Relaxed point defects in Ag2PO3F (C2/c)

Each is one defect in a periodic cell, named by the atoms that it adds and removes. Nearby atoms may have rearranged, and its site needn't be the most stable one. Unless it was free, the lattice is the bulk crystal's, which may come from another functional.

O in place of one P atom (Ag32F16O49P15, charge +1), loosely relaxed in r2SCAN:
112
Lattice="-9.3412 -5.4466 -0.4338 -9.3412 5.4466 -0.4338 -0.6446 0 -14.8084" pbc="T T T"
F -16.079 -0.577 -15.22
F -11.741 -2.772 -15.041
Ag -5.3 -2.688 -15.018
Ag -5.444 2.648 -14.995
F -11.486 2.209 -14.936
F -6.78 -0.482 -14.7
F -9.097 -2.12 -14.584
O -17.9 0.717 -14.248
P -16.496 0.232 -13.919
O -15.443 1.321 -13.792
O -13.581 -1.939 -13.679
P -11.799 3.106 -13.67
P -12.069 -2.155 -13.614
O -10.694 4.152 -13.623
O -3.853 -1.778 -13.488
O -11.325 -0.85 -13.508
O -8.498 0.764 -13.456
P -7.108 0.181 -13.294
O -6.019 1.224 -13.11
O -16.475 -0.77 -12.785
Ag -13.457 0.449 -12.804
O -11.66 -3.263 -12.654
Ag -8.722 -2.62 -12.568
Ag -8.771 2.956 -12.593
O -11.771 2.135 -12.503
O -7.012 -0.955 -12.288
Ag -3.967 0.425 -12.342
Ag -9.992 -5.262 -11.767
Ag -14.606 -2.518 -11.665
Ag -10.008 0.189 -11.713
Ag -5.138 -2.399 -11.345
Ag -15.646 0.335 -10.781
O -12.806 -0.853 -10.745
O -8.041 -3.475 -10.592
Ag -10.91 -2.315 -10.576
O -8.084 1.921 -10.475
Ag -10.882 3.083 -10.511
O -3.418 -0.819 -10.287
Ag -6.309 0.371 -10.257
O -13.715 1.347 -9.884
O -11.124 -4.575 -9.767
O -15.865 -1.848 -9.792
P -12.622 0.29 -9.766
O -11.211 0.844 -9.708
O -9.016 -1.364 -9.577
O -9.01 4.123 -9.606
P -7.904 -2.397 -9.518
P -7.936 3.052 -9.471
O -6.505 -1.834 -9.395
P -3.196 0.312 -9.294
O -4.311 1.346 -9.303
F -12.848 -0.367 -8.337
F -8.124 -3.176 -8.158
F -8.207 2.372 -8.063
Ag -14.25 2.735 -8.127
Ag -9.598 -5.338 -7.864
F -3.305 -0.374 -7.862
Ag -9.66 -0.028 -7.857
F -15.651 0.328 -7.801
F -11.059 -2.45 -7.608
Ag -4.937 2.65 -7.56
F -10.905 3.097 -7.592
F -6.703 0.241 -7.316
O -17.38 -0.884 -6.547
P -15.959 -0.367 -6.41
O -12.65 1.844 -6.408
O -14.912 -1.468 -6.275
P -11.251 2.38 -6.228
O -12.589 -3.636 -6.117
P -11.211 -2.997 -6.122
O -10.172 1.318 -6.06
O -10.043 -3.974 -5.974
O -5.497 -1.366 -5.896
P -6.713 -0.46 -5.899
O -8.052 -1.174 -5.827
Ag -12.92 -0.358 -5.582
O -15.785 0.737 -5.389
O -11.108 -1.782 -5.233
Ag -8.217 2.378 -5.213
O -11.169 3.488 -5.18
Ag -3.542 -0.361 -4.969
O -6.59 0.699 -4.909
Ag -8.284 -3.147 -4.642
Ag -14.108 2.389 -4.506
Ag -9.652 5.012 -4.305
Ag -9.562 -0.267 -4.123
Ag -4.595 2.55 -3.821
O -12.485 1.054 -3.347
O -6.845 -2.121 -3.236
O -7.61 3.445 -3.093
Ag -5.654 -0.17 -3.002
Ag -16.055 0.012 -2.996
Ag -10.603 2.386 -2.984
O -8.759 -4.52 -2.785
O -13.849 -1.015 -2.78
O -2.771 0.831 -2.75
Ag -10.268 -2.943 -2.657
P -12.587 -0.202 -2.498
O -11.284 -0.967 -2.425
O -8.61 1.255 -2.293
O -15.409 1.885 -2.096
P -7.55 2.325 -2.066
O -6.989 -2.568 -1.922
O -3.981 -1.248 -1.903
O -10.861 4.481 -1.855
O -6.147 1.799 -1.838
P -2.835 -0.26 -1.701
F -12.806 0.331 -1.019
Ag -9.265 -5.318 -0.705
Ag -9.233 -0.286 -0.655
F -7.955 3.007 -0.697
F -3.181 0.497 -0.353

O in place of one P atom (Ag32F16O49P15, charge -1, atomic moments summing to 1.9 μB), loosely relaxed in r2SCAN:
112
Lattice="-9.3412 -5.4466 -0.4338 -9.3412 5.4466 -0.4338 -0.6446 0 -14.8084" pbc="T T T"
Ag -9.962 5.344 -15.215
F -11.46 -3.116 -15.13
F -15.967 -0.505 -15.026
Ag -5.764 -2.61 -14.906
F -8.068 -2.066 -14.92
F -11.486 2.21 -14.95
F -6.55 -0.009 -14.785
O -13.104 -1.799 -13.853
O -17.82 0.654 -13.881
P -11.699 -2.35 -13.754
O -10.596 -1.309 -13.706
P -16.39 0.191 -13.678
P -11.775 2.977 -13.612
O -15.379 1.315 -13.515
O -10.655 4.003 -13.484
O -8.375 0.873 -13.388
O -3.814 -1.865 -13.343
P -6.94 0.414 -13.309
O -5.92 1.523 -13.048
Ag -13.356 0.288 -12.84
O -11.56 -3.455 -12.712
Ag -8.632 -2.402 -12.687
O -16.263 -0.905 -12.63
O -6.716 -0.817 -12.451
O -11.703 1.911 -12.525
Ag -8.733 3.011 -12.488
Ag -3.878 0.33 -12.434
Ag -14.456 -2.451 -11.723
Ag -9.894 0.175 -11.747
Ag -9.811 -5.258 -11.564
Ag -5.103 -2.523 -11.329
Ag -10.868 -2.382 -10.668
O -12.744 -0.918 -10.669
O -8.032 -3.597 -10.584
Ag -15.585 0.317 -10.62
Ag -10.912 3.051 -10.501
O -8.027 1.884 -10.352
Ag -6.264 0.313 -10.333
O -3.407 -0.886 -10.214
O -8.959 -1.379 -9.778
O -13.6 1.331 -9.842
O -11.136 -4.584 -9.746
P -12.535 0.256 -9.729
O -11.111 0.78 -9.717
P -7.91 -2.464 -9.582
O -15.874 -1.851 -9.621
O -9.013 4.077 -9.559
O -4.284 1.398 -9.506
O -6.497 -1.938 -9.426
P -7.925 3.028 -9.366
P -3.219 0.334 -9.329
F -12.739 -0.353 -8.272
F -8.264 -3.114 -8.182
Ag -14.311 -2.714 -8.008
Ag -9.602 -0.025 -7.964
F -8.273 2.375 -7.951
F -3.439 -0.205 -7.848
F -15.758 0.539 -7.8
Ag -4.925 -2.627 -7.688
F -6.427 0.38 -7.693
F -11.24 3.03 -7.596
F -11.04 -2.436 -7.536
Ag -0.377 0.028 -7.406
O -17.461 -0.721 -6.544
P -16.07 -0.153 -6.409
O -12.862 -3.455 -6.256
O -8.047 -0.837 -6.303
O -14.98 -1.192 -6.232
P -6.696 -0.158 -6.213
O -12.937 1.906 -6.217
P -11.499 2.381 -6.167
P -11.39 -3.084 -6.124
O -10.473 1.256 -6.109
O -10.453 -4.258 -5.988
O -5.559 -1.145 -5.973
Ag -12.942 -0.435 -5.392
O -15.961 0.97 -5.387
O -6.632 1.076 -5.352
Ag -8.409 2.566 -5.159
O -11.247 3.498 -5.175
O -11.152 -1.964 -5.12
Ag -3.772 -0.352 -4.856
Ag -7.712 -2.588 -4.579
Ag -9.572 0.07 -4.438
Ag -14.183 2.446 -4.203
Ag -9.621 5.244 -4.169
Ag -4.929 2.262 -3.953
Ag -15.302 -0.581 -3.506
O -12.5 0.862 -3.328
Ag -10.366 -2.899 -3.079
O -8.279 -1.059 -3.149
Ag -10.618 2.321 -3.006
O -7.859 3.523 -3.015
O -3.019 0.764 -2.912
Ag -6.215 -0.75 -2.677
O -13.438 -1.332 -2.459
P -12.393 -0.242 -2.275
O -8.805 -4.425 -2.244
O -7.631 -3.593 -2.212
O -15.884 1.214 -2.216
O -11.006 -0.776 -2.081
O -6.247 1.776 -2.101
O -10.991 4.468 -2.109
O -4.166 -1.313 -1.967
P -7.632 2.394 -2.012
P -3.001 -0.327 -1.86
O -8.788 1.439 -1.935
Ag -8.896 -0.795 -1.065
F -12.795 0.498 -0.933
F -7.627 3.127 -0.595
F -3.263 0.43 -0.486
Ag -4.701 2.669 -0.273

O in place of one P atom (Ag32F16O49P15, charge -3), loosely relaxed in r2SCAN:
112
Lattice="-9.3412 -5.4466 -0.4338 -9.3412 5.4466 -0.4338 -0.6446 0 -14.8084" pbc="T T T"
F -16.013 -0.451 -15.146
F -11.289 -3.053 -14.91
F -11.478 2.143 -14.92
F -6.68 -0.187 -14.748
F -8.233 -2.335 -14.638
O -17.808 0.533 -13.802
O -13.179 3.502 -13.78
O -13.143 -1.935 -13.727
P -16.352 0.14 -13.721
O -15.364 1.28 -13.557
P -11.779 2.95 -13.61
P -11.725 -2.442 -13.513
O -10.683 3.998 -13.508
P -6.977 0.352 -13.294
O -8.389 0.871 -13.326
O -10.734 -1.361 -13.19
O -5.911 1.432 -13.133
Ag -13.294 0.244 -12.856
O -16.123 -1.012 -12.75
O -11.663 -3.639 -12.567
Ag -8.673 -2.484 -12.463
O -11.692 1.909 -12.494
Ag -8.718 3.033 -12.543
O -6.762 -0.832 -12.366
Ag -3.965 0.193 -12.413
Ag -14.435 -2.624 -11.726
Ag -9.866 -5.233 -11.575
Ag -9.843 0.244 -11.596
Ag -5.131 -2.584 -11.362
Ag -15.507 0.223 -10.752
Ag -10.972 -2.388 -10.495
O -12.777 -0.872 -10.53
Ag -10.873 3.071 -10.529
O -8.015 -3.737 -10.43
Ag -6.145 0.248 -10.334
O -8.042 1.716 -10.313
O -3.385 -0.885 -10.139
O -8.957 -1.473 -9.781
O -13.622 1.425 -9.847
O -8.928 4.006 -9.67
O -11.064 -4.66 -9.624
P -12.583 0.34 -9.645
O -11.15 0.844 -9.602
P -7.898 -2.528 -9.52
O -6.486 -1.987 -9.416
O -4.169 1.437 -9.441
P -7.877 2.933 -9.429
O -6.456 3.448 -9.339
P -3.171 0.317 -9.24
F -12.847 -0.179 -8.164
F -8.231 -3.084 -8.072
F -15.802 0.263 -8.138
Ag -9.649 0.104 -8
F -8.199 2.417 -7.957
Ag -14.33 -2.666 -7.941
Ag -9.709 -5.397 -7.828
F -3.437 -0.214 -7.772
F -6.184 0.45 -7.828
Ag -5.098 -2.698 -7.554
F -11.175 -2.294 -7.587
F -11.233 3.099 -7.618
O -17.509 -0.714 -6.669
O -8.02 -0.594 -6.618
P -16.127 -0.092 -6.612
P -6.66 -0.016 -6.352
O -12.828 -3.474 -6.22
O -15.044 -1.093 -6.234
O -12.953 2.147 -6.151
P -11.417 -2.913 -6.124
P -11.501 2.579 -6.13
O -10.316 -3.942 -5.989
O -5.62 -1.055 -5.969
O -10.531 1.423 -6.019
O -16.04 1.233 -5.913
O -6.57 1.272 -5.571
Ag -13.123 -0.258 -5.276
O -11.299 -1.74 -5.178
O -11.207 3.766 -5.243
Ag -8.374 2.665 -5.08
Ag -8.38 -2.653 -4.984
Ag -3.871 -0.301 -4.754
Ag -9.502 0.207 -4.521
Ag -14.403 2.237 -4.32
Ag -9.553 5.284 -4.185
Ag -4.953 2.261 -3.907
O -8.086 -0.982 -3.581
Ag -15.46 -0.539 -3.459
O -12.367 0.819 -3.259
Ag -10.408 -2.929 -2.954
Ag -6.123 -0.784 -2.87
Ag -10.551 2.288 -2.904
O -7.83 3.421 -2.913
O -2.922 0.79 -2.817
O -15.709 1.488 -2.584
O -7.684 -3.437 -2.478
O -13.447 -1.354 -2.507
O -8.707 -4.491 -2.386
P -12.351 -0.327 -2.252
O -11.007 -0.927 -1.988
O -6.16 1.765 -1.978
O -10.99 4.403 -2.028
O -4.163 -1.252 -1.94
P -7.575 2.307 -1.898
P -2.962 -0.333 -1.794
O -8.697 1.323 -1.813
Ag -8.587 -1.038 -1.32
Ag -18.525 -0.032 -0.887
F -12.776 0.387 -0.891
F -7.607 3.074 -0.492
F -3.206 0.424 -0.404
Ag -5.312 -2.748 -0.334
Ag -4.618 2.675 -0.269

O in place of one P atom (Ag32F16O49P15, charge -2, atomic moments summing to 0.9 μB), loosely relaxed in r2SCAN:
112
Lattice="-9.3412 -5.4466 -0.4338 -9.3412 5.4466 -0.4338 -0.6446 0 -14.8084" pbc="T T T"
Ag -10.023 5.329 -15.204
F -11.408 -3.033 -15.044
Ag -5.931 -2.664 -14.978
F -15.917 -0.581 -15.014
F -11.467 2.148 -14.927
F -6.607 -0.058 -14.81
F -8.193 -2.141 -14.737
O -17.831 0.498 -13.9
O -13.163 -1.854 -13.787
O -13.176 3.502 -13.781
P -16.385 0.116 -13.68
P -11.753 -2.395 -13.632
P -11.791 2.915 -13.597
O -15.427 1.283 -13.526
O -10.684 3.951 -13.452
O -10.703 -1.344 -13.389
O -8.397 0.881 -13.411
P -6.967 0.407 -13.339
O -5.934 1.507 -13.114
Ag -13.367 0.244 -12.818
O -11.672 -3.582 -12.673
Ag -8.669 -2.51 -12.586
O -16.22 -0.959 -12.614
O -11.727 1.856 -12.502
Ag -8.747 2.993 -12.467
O -6.747 -0.803 -12.449
Ag -3.942 0.224 -12.441
Ag -14.469 -2.545 -11.722
Ag -9.864 0.168 -11.707
Ag -9.844 -5.265 -11.602
Ag -5.169 -2.575 -11.392
O -8.001 -3.696 -10.567
Ag -10.921 -2.446 -10.605
O -12.754 -0.967 -10.573
Ag -15.521 0.255 -10.642
Ag -10.906 3.014 -10.493
Ag -6.219 0.264 -10.382
O -8.013 1.838 -10.345
O -3.407 -0.947 -10.169
O -8.946 -1.46 -9.846
O -13.595 1.304 -9.817
P -12.535 0.232 -9.674
O -11.11 0.757 -9.678
P -7.9 -2.529 -9.596
O -4.206 1.39 -9.551
O -9.004 4.038 -9.574
O -6.488 -1.999 -9.449
P -7.919 2.991 -9.366
P -3.19 0.292 -9.322
O -1.747 0.776 -9.298
O -6.526 3.555 -9.187
F -8.264 -3.148 -8.189
F -12.727 -0.328 -8.195
Ag -14.24 -2.688 -8.055
Ag -9.618 0.001 -8.024
F -8.277 2.358 -7.947
F -3.435 -0.185 -7.83
F -15.727 0.529 -7.832
F -6.233 0.475 -7.843
Ag -4.92 -2.621 -7.697
F -11.304 3.042 -7.613
F -10.997 -2.454 -7.537
Ag -0.384 0 -7.382
O -17.441 -0.718 -6.585
O -7.988 -0.717 -6.614
P -16.043 -0.172 -6.446
P -6.652 -0.073 -6.389
O -12.856 -3.432 -6.282
O -14.957 -1.212 -6.268
O -12.998 1.961 -6.195
P -11.552 2.42 -6.164
P -11.385 -3.073 -6.116
O -5.547 -1.078 -6.074
O -10.559 1.275 -6.112
O -10.462 -4.254 -5.957
O -6.602 1.155 -5.516
Ag -12.93 -0.395 -5.352
O -15.917 0.939 -5.416
O -11.275 3.557 -5.204
O -11.167 -1.939 -5.131
Ag -8.343 2.618 -5.133
Ag -3.913 -0.306 -4.794
Ag -7.519 -2.618 -4.589
Ag -9.491 0.142 -4.607
Ag -14.145 2.514 -4.136
Ag -9.642 5.346 -4.144
Ag -4.936 2.349 -4.006
Ag -15.247 -0.456 -3.488
O -8.238 -1.051 -3.4
O -12.5 0.934 -3.282
Ag -10.161 -2.596 -3.071
Ag -10.571 2.36 -3.12
O -7.821 3.663 -2.986
O -3.057 0.693 -2.919
Ag -6.244 -0.695 -2.746
O -13.409 -1.276 -2.455
O -8.893 -4.369 -2.201
P -12.389 -0.167 -2.223
O -7.701 -3.579 -2.128
O -15.993 1.201 -2.084
O -6.211 1.881 -2.134
O -11.019 4.439 -2.058
O -11.006 -0.655 -1.958
O -8.744 1.505 -2.044
P -7.604 2.484 -2.042
O -4.204 -1.323 -1.876
P -3.022 -0.354 -1.827
Ag -8.773 -0.607 -0.988
F -12.876 0.56 -0.897
F -7.643 3.131 -0.585
F -3.25 0.461 -0.475
Ag -4.635 2.662 -0.311

Ag in place of one F atom (Ag33F15O48P16, charge +2), loosely relaxed in r2SCAN:
112
Lattice="-9.3412 -5.4466 -0.4338 -9.3412 5.4466 -0.4338 -0.6446 0 -14.8084" pbc="T T T"
Ag -14.687 -2.604 -15.457
Ag -9.965 5.43 -15.213
F -16.387 -0.136 -15.146
F -11.369 -3.1 -14.965
F -11.311 2.321 -15.004
F -6.831 -0.215 -14.924
O -13.031 -1.85 -13.665
P -16.399 0.435 -13.671
P -11.655 3.064 -13.652
O -15.26 1.434 -13.621
P -11.643 -2.449 -13.545
P -7.08 0.407 -13.492
O -8.507 0.906 -13.531
O -10.551 4.096 -13.478
O -3.696 -1.796 -13.417
O -10.524 -1.431 -13.369
O -6.008 1.469 -13.318
O -8.439 -4.387 -13.084
O -16.197 -0.783 -12.785
Ag -13.276 0.311 -12.827
O -11.566 -3.615 -12.572
O -11.618 1.969 -12.592
Ag -8.613 3.099 -12.58
Ag -8.484 -2.244 -12.48
O -6.861 -0.752 -12.519
Ag -4.031 0.353 -12.464
Ag -14.441 -2.442 -11.792
Ag -9.939 0.356 -11.629
Ag -9.877 -5.313 -11.458
Ag -4.934 -2.559 -11.423
Ag -15.557 0.231 -10.694
O -12.775 -0.841 -10.618
Ag -11.113 -2.507 -10.469
O -8.121 1.82 -10.484
Ag -10.959 3.049 -10.48
Ag -6.178 0.513 -10.441
O -3.423 -0.871 -10.27
P -7.939 -2.282 -10.03
O -8.17 -3.768 -9.851
O -6.543 -1.782 -9.839
O -9.085 -1.335 -9.793
O -13.702 1.369 -9.788
P -12.618 0.3 -9.634
O -9 4.038 -9.609
O -11.208 0.848 -9.549
P -7.941 2.954 -9.487
O -4.281 1.368 -9.417
O -6.516 3.469 -9.4
P -3.27 0.243 -9.25
O -1.84 0.729 -9.076
F -12.897 -0.333 -8.206
Ag -14.324 -2.712 -8.054
F -8.218 2.299 -8.066
Ag -14.352 2.647 -8.073
Ag -9.759 0.044 -7.879
F -15.816 0.247 -7.853
F -3.627 -0.417 -7.848
Ag -9.755 5.301 -7.765
F -11.12 -2.347 -7.656
F -11.149 3.03 -7.598
Ag -8.15 -3.32 -7.442
F -6.454 0.352 -7.444
O -8.148 -1.22 -6.618
P -16.117 -0.341 -6.378
O -12.775 -3.517 -6.262
P -11.376 -2.939 -6.196
O -15.042 -1.395 -6.194
P -6.858 -0.521 -6.19
O -12.835 1.884 -6.223
O -10.264 -3.984 -6.058
P -11.421 2.425 -6.143
O -8.194 4.58 -6.069
O -5.686 -1.466 -5.981
O -10.348 1.359 -5.978
O -15.992 0.868 -5.471
O -11.215 -1.767 -5.251
Ag -13.097 -0.315 -5.319
Ag -8.348 2.391 -5.176
O -11.275 3.619 -5.217
Ag -3.801 -0.332 -5.009
O -7.051 0.447 -5.046
Ag -8.563 -3.17 -4.708
Ag -14.173 2.485 -4.326
Ag -9.547 -0.227 -4.14
Ag -9.571 5.066 -4.054
Ag -4.785 2.453 -3.942
Ag -15.319 -0.263 -3.29
O -12.4 0.88 -3.258
Ag -10.62 2.389 -3.059
O -7.745 3.647 -3.091
Ag -5.989 -0.33 -3.035
O -2.967 0.797 -2.98
Ag -10.805 -3.003 -2.908
O -7.868 -1.842 -2.914
O -13.395 -1.282 -2.389
O -8.628 1.394 -2.294
P -12.294 -0.242 -2.242
O -6.133 1.918 -2.164
P -7.553 2.457 -2.161
O -8.673 -4.096 -2.089
O -4.101 -1.287 -2.083
O -10.898 -0.828 -2.117
O -10.947 4.541 -2.112
O -6.184 -3.499 -1.969
P -7.618 -3.009 -1.961
P -2.967 -0.289 -1.909
F -12.567 0.443 -0.838
F -7.74 3.053 -0.703
F -3.299 0.479 -0.561
F -7.82 -2.4 -0.509
Ag -9.307 -0.029 -0.479
Ag -4.653 -2.655 -0.239

Ag in place of one F atom (Ag33F15O48P16, charge +1, atomic moments summing to 0.8 μB), loosely relaxed in r2SCAN:
112
Lattice="-9.3412 -5.4466 -0.4338 -9.3412 5.4466 -0.4338 -0.6446 0 -14.8084" pbc="T T T"
F -16.245 -0.252 -15.214
Ag -9.962 5.428 -15.186
F -11.466 -3.178 -15.004
Ag -5.329 -2.639 -15.008
F -6.849 -0.09 -15.019
F -11.332 2.299 -15.004
P -16.382 0.356 -13.756
O -13.054 3.557 -13.773
O -13.053 -1.836 -13.698
O -15.265 1.381 -13.665
P -11.68 -2.47 -13.595
P -11.656 2.998 -13.616
O -10.525 -1.485 -13.489
P -7.045 0.365 -13.512
O -8.482 0.846 -13.449
O -10.576 4.054 -13.45
O -8.443 -4.499 -13.298
O -5.997 1.45 -13.3
O -16.202 -0.823 -12.815
Ag -13.307 0.304 -12.776
O -6.765 -0.882 -12.697
O -11.605 -3.608 -12.588
O -11.558 1.875 -12.593
Ag -8.648 3.082 -12.568
Ag -8.619 -2.302 -12.405
Ag -4.032 0.288 -12.429
Ag -14.466 -2.502 -11.8
Ag -9.853 0.253 -11.539
Ag -9.719 -5.138 -11.41
Ag -5.077 -2.57 -11.441
Ag -15.641 0.303 -10.711
O -12.766 -0.864 -10.622
Ag -10.996 -2.438 -10.547
O -8.079 1.836 -10.496
Ag -10.958 3.061 -10.515
Ag -6.244 0.408 -10.445
O -3.416 -0.873 -10.276
P -8.001 -2.325 -10.102
O -6.586 -1.808 -9.809
O -13.693 1.36 -9.818
P -12.612 0.298 -9.658
O -8.136 -3.778 -9.613
O -11.202 0.85 -9.576
O -9.001 4.044 -9.647
O -9.104 -1.392 -9.543
O -4.306 1.368 -9.474
P -7.925 2.979 -9.505
O -6.512 3.515 -9.403
P -3.272 0.269 -9.289
O -1.85 0.776 -9.123
F -12.89 -0.327 -8.221
Ag -14.319 -2.725 -8.096
F -8.212 2.326 -8.084
F -3.63 -0.368 -7.874
Ag -9.733 0.035 -7.831
F -15.793 0.287 -7.834
Ag -5.091 -2.717 -7.726
F -11.123 -2.369 -7.609
F -11.149 3.104 -7.609
F -6.532 0.302 -7.455
Ag -8.112 -3.054 -7.415
Ag -0.339 -0.002 -7.405
P -16.122 -0.348 -6.401
O -8.161 -1.105 -6.253
O -12.857 1.918 -6.292
O -12.818 -3.492 -6.248
P -11.405 -2.947 -6.152
O -15.054 -1.414 -6.234
P -11.443 2.455 -6.187
P -6.799 -0.433 -6.077
O -8.199 4.582 -6.11
O -10.333 -4.022 -5.981
O -10.369 1.385 -6.032
O -5.648 -1.417 -5.934
Ag -13.1 -0.279 -5.378
O -15.981 0.823 -5.441
O -11.256 -1.768 -5.215
Ag -8.391 2.385 -5.182
O -11.302 3.608 -5.207
Ag -3.764 -0.293 -4.98
O -6.815 0.659 -5.028
Ag -8.546 -3.264 -4.712
Ag -14.162 2.505 -4.348
Ag -9.532 -0.228 -4.14
Ag -9.591 5.048 -4.078
Ag -4.853 2.491 -3.969
Ag -15.296 -0.284 -3.306
O -12.389 0.869 -3.283
Ag -10.633 2.385 -3.064
O -7.795 3.668 -3.062
O -7.83 -1.827 -2.958
Ag -5.964 -0.306 -2.964
Ag -10.778 -3.019 -2.924
O -3.009 0.807 -2.894
O -13.376 -1.299 -2.418
P -12.282 -0.252 -2.264
O -8.635 1.385 -2.291
O -8.676 -4.041 -2.083
O -4.069 -1.337 -2.054
O -10.884 -0.826 -2.124
O -6.152 1.965 -2.148
P -7.582 2.473 -2.146
O -10.92 4.546 -2.1
O -6.172 -3.507 -1.998
P -7.592 -2.977 -1.981
P -2.96 -0.313 -1.863
F -12.582 0.436 -0.867
Ag -14.016 -2.635 -0.657
F -7.789 3.036 -0.678
F -7.772 -2.336 -0.543
F -3.305 0.391 -0.483
Ag -9.303 -0.002 -0.449

Ag in place of one O atom (Ag33F16O47P16, charge +1), loosely relaxed in r2SCAN:
112
Lattice="-9.3412 -5.4466 -0.4338 -9.3412 5.4466 -0.4338 -0.6446 0 -14.8084" pbc="T T T"
Ag -14.738 -2.612 -15.386
F -16.208 -0.165 -15.42
F -11.461 -3.03 -15.067
F -11.368 2.373 -14.989
F -6.801 -0.333 -14.862
Ag -0.892 0.013 -14.452
P -16.492 0.289 -13.916
O -13.206 3.446 -13.76
O -13.185 -1.991 -13.661
O -15.469 1.383 -13.668
P -11.76 -2.51 -13.585
O -8.596 -4.669 -13.517
O -8.522 0.8 -13.533
P -11.813 2.875 -13.546
O -10.705 -1.443 -13.358
P -7.109 0.257 -13.413
O -6.036 1.314 -13.208
O -10.778 3.935 -13.181
O -16.292 -0.95 -13.066
Ag -13.57 0.184 -12.778
O -11.604 -3.747 -12.715
O -11.756 1.659 -12.652
Ag -8.746 -2.449 -12.532
O -6.978 -0.92 -12.465
Ag -8.73 2.981 -12.529
Ag -4.119 0.212 -12.321
Ag -14.553 -2.6 -11.754
Ag -9.936 0.183 -11.567
Ag -9.874 -5.251 -11.458
Ag -5.233 -2.597 -11.378
Ag -15.708 0.221 -10.777
O -12.779 -0.948 -10.692
Ag -10.991 -2.442 -10.508
O -8.163 1.765 -10.454
Ag -11.089 2.95 -10.466
O -8.128 -3.68 -10.436
Ag -6.358 0.248 -10.312
O -3.439 -0.884 -10.231
O -13.742 1.261 -9.889
P -12.658 0.208 -9.712
O -9.013 -1.448 -9.61
O -11.252 0.766 -9.585
O -9.076 3.993 -9.643
P -7.933 -2.508 -9.485
O -6.517 -1.967 -9.462
P -7.99 2.937 -9.503
O -6.58 3.492 -9.454
O -4.43 1.284 -9.37
P -3.317 0.256 -9.235
O -1.926 0.849 -9.127
Ag -18.92 0.041 -8.387
F -12.956 -0.438 -8.292
F -8.219 2.313 -8.058
Ag -14.339 2.675 -8.112
F -8.132 -3.128 -8.037
Ag -9.601 -0.037 -7.855
F -3.567 -0.415 -7.814
F -15.747 0.273 -7.838
F -11.122 -2.268 -7.583
Ag -5.017 2.634 -7.618
F -11.109 3.069 -7.594
F -6.54 0.2 -7.407
P -16.008 -0.399 -6.431
O -12.796 1.751 -6.37
O -14.934 -1.459 -6.274
O -10.163 -4.002 -6.156
O -12.688 -3.578 -6.236
P -11.292 -2.985 -6.183
P -11.41 2.338 -6.225
O -10.285 1.335 -6.057
O -8.079 4.505 -6.107
O -8.109 -1.014 -5.963
P -6.721 -0.409 -5.952
O -5.595 -1.425 -5.82
Ag -12.892 -0.389 -5.458
O -15.848 0.744 -5.434
Ag -8.259 2.353 -5.199
O -11.389 3.461 -5.189
O -11.138 -1.89 -5.143
Ag -8.237 -3.141 -4.958
Ag -3.677 -0.25 -4.989
O -6.56 0.789 -5.024
Ag -9.872 5.105 -4.657
Ag -14.06 2.592 -4.397
Ag -9.463 -0.109 -4.136
Ag -4.627 2.533 -3.867
Ag -14.973 -0.118 -3.447
O -12.35 0.988 -3.181
Ag -10.6 2.556 -3.051
Ag -10.241 -2.883 -2.966
Ag -17.744 0.583 -2.967
Ag -5.729 -0.068 -2.897
O -7.736 3.956 -2.923
O -7.707 -1.322 -2.784
O -2.708 1.082 -2.77
O -13.262 -1.259 -2.437
O -8.615 1.634 -2.353
O -3.785 -1.151 -2.173
P -12.196 -0.191 -2.234
O -6.103 -3.173 -2.054
P -7.553 -2.678 -2.127
O -10.779 -0.725 -2.135
O -6.144 2.18 -2.053
P -7.571 2.692 -2.075
P -2.744 -0.099 -1.817
O -1.358 -0.683 -1.526
F -12.505 0.393 -0.789
F -7.947 -2.443 -0.592
F -7.855 3.168 -0.589
Ag -9.274 0.037 -0.459
F -3.236 0.474 -0.423
Ag -4.639 -2.638 -0.281
